Relaxed surfaces of CuAlZn2S4 (I-42m)

Miller indices refer to the conventional cell with roughly a = 5.3 Å, c = 10.7 Å. A slab's termination, or an adsorbate's site, needn't be the most stable one. Unless it was free, the lattice is the bulk crystal's, which may come from another functional.

A (110) slab (3 Al, 3 Cu, 12 S and 6 Zn atoms), relaxed in r2SCAN with the first 8 atoms held:
24
Lattice="6.5208 0 0 -2.1439 6.1583 0 0 0 23.6118" pbc="T T F"
S 3.24 2.332 10.848
Zn 3.26 0 10.875
Zn -1.072 3.079 10.875
S -1.092 5.411 10.903
Al 0 0 12.764
S 0.027 2.264 12.764
Cu 2.188 3.079 12.764
S 2.247 5.389 12.764
S -1.146 5.449 6.791
S 3.194 2.365 7.117
Zn 2.893 0.129 7.546
Zn 5.206 3.384 7.546
Cu -1.998 6.055 8.828
S 0.057 2.265 8.993
Al 2.17 3.092 8.972
S 2.257 5.359 8.993
S -1.052 5.382 14.585
S 3.274 2.308 14.66
Zn -1.037 3.045 14.728
Zn 1.16 6.137 14.728
Cu 6.229 0.207 16.041
Al 1.876 3.301 16.061
S 0.015 2.338 16.665
S 2.174 5.375 16.665

A (101) slab (6 Al, 6 Cu, 24 S and 12 Zn atoms), relaxed in r2SCAN:
48
Lattice="5.3423 0 0 0 11.8971 0 0 0 28.4603" pbc="T T F"
S 1.182 4.239 7.535
S 3.831 10.036 7.573
Cu 5.325 11.488 7.952
Zn 2.434 2.848 8.619
Zn 5.049 8.461 8.701
S 3.996 6.49 8.774
S 1.535 0.669 8.912
Al 0.069 4.821 9.321
Al 2.749 10.713 9.43
S 4.115 3.056 10.091
S 1.435 8.967 10.08
Zn 2.723 7.041 10.613
Zn 0.019 1.183 10.675
S 1.318 5.306 11.191
S 4.032 11.254 11.224
Cu 2.696 3.568 11.835
Cu 0.036 9.477 11.845
S 1.348 1.798 12.488
S 4.008 7.727 12.457
Zn 0.028 5.916 13.018
Zn 2.696 11.876 13.043
S 4.045 4.098 13.644
S 1.387 10.04 13.635
Al 0.027 2.366 14.243
Al 2.698 8.283 14.217
S 4.059 0.608 14.825
S 1.374 6.55 14.817
Zn 2.7 4.732 15.443
Zn 0.024 10.67 15.417
S 1.336 2.921 16.003
S 4.019 8.851 15.972
Cu 2.708 1.171 16.615
Cu 0.025 7.08 16.625
S 1.361 11.292 17.236
S 3.989 5.342 17.269
Zn 0.051 3.608 17.847
Zn 2.691 9.466 17.786
S 4.106 1.681 18.38
S 1.444 7.593 18.369
Al 0.078 11.833 19.03
Al 2.741 5.828 19.139
S 4.207 9.98 19.548
S 1.325 4.159 19.686
Zn 2.378 2.188 19.76
Zn 5.105 7.801 19.841
Cu 2.654 11.058 20.509
S 1.16 0.613 20.887
S 3.853 6.41 20.926

A (102) slab (6 Al, 6 Cu, 24 S and 12 Zn atoms), relaxed in r2SCAN:
48
Lattice="5.3423 0 0 0 15.0719 0 0 0 23.6424" pbc="T T F"
S 4.054 5.656 6.832
S 3.988 1.864 6.871
S 4.05 9.33 7.072
S 3.926 13.148 7.06
Zn 5.047 3.697 7.495
Cu 4.973 0.004 7.568
Al 4.988 7.422 7.652
Zn 5.05 11.321 7.65
Zn 2.804 1.83 8.802
Cu 2.893 5.641 8.827
Al 2.747 13.231 8.942
S 1.43 3.791 9.016
S 1.401 7.459 9.008
Zn 2.691 9.416 8.984
S 1.396 15.036 8.975
S 1.444 11.338 9.085
S 4.069 1.926 10.848
S 4.131 5.586 10.804
S 4.024 13.158 10.838
Al 0.105 3.713 10.855
S 4.048 9.389 10.911
Cu 0.039 11.29 10.924
Zn 0.044 15.061 10.878
Zn 0.092 7.518 10.984
Cu 2.711 1.85 12.719
S 1.377 3.75 12.732
Zn 2.763 5.622 12.659
S 1.46 7.554 12.839
Al 2.776 9.427 12.788
S 1.398 11.214 12.794
Zn 2.715 13.15 12.765
S 1.353 15.054 12.805
S 4.115 1.802 14.558
S 4.072 5.681 14.635
S 4.101 9.349 14.627
Zn 0.02 3.724 14.658
S 4.067 13.176 14.668
Al 0.076 14.981 14.7
Cu 0.222 7.499 14.816
Zn 0.133 11.309 14.841
Zn 2.379 1.818 15.992
Al 2.317 5.718 15.99
Zn 2.376 9.443 16.147
Cu 2.302 13.136 16.075
S 1.379 3.809 16.571
S 1.255 15.064 16.582
S 1.383 7.484 16.81
S 1.317 11.276 16.772

A (001) slab (3 Al, 3 Cu, 12 S and 6 Zn atoms), relaxed in r2SCAN:
24
Lattice="5.3423 0 0 0 5.3423 0 0 0 30.0853" pbc="T T F"
Zn 0 2.671 8.205
S 3.907 1.115 8.371
S 1.436 4.227 8.371
Cu 2.671 2.671 9.636
Al 0 0 9.729
S 1.313 1.338 11.017
S 4.029 4.004 11.017
Zn 2.671 0 12.368
Zn 0 2.671 12.401
S 3.984 1.35 13.753
S 1.359 3.993 13.753
Cu 0 0 15.043
Al 2.671 2.671 15.043
S 1.359 1.35 16.332
S 3.984 3.993 16.332
Zn 2.671 0 17.717
Zn 0 2.671 17.684
S 4.029 1.338 19.068
S 1.313 4.004 19.068
Al 0 0 20.356
Cu 2.671 2.671 20.449
S 1.436 1.115 21.714
S 3.907 4.227 21.714
Zn 0 2.671 21.881
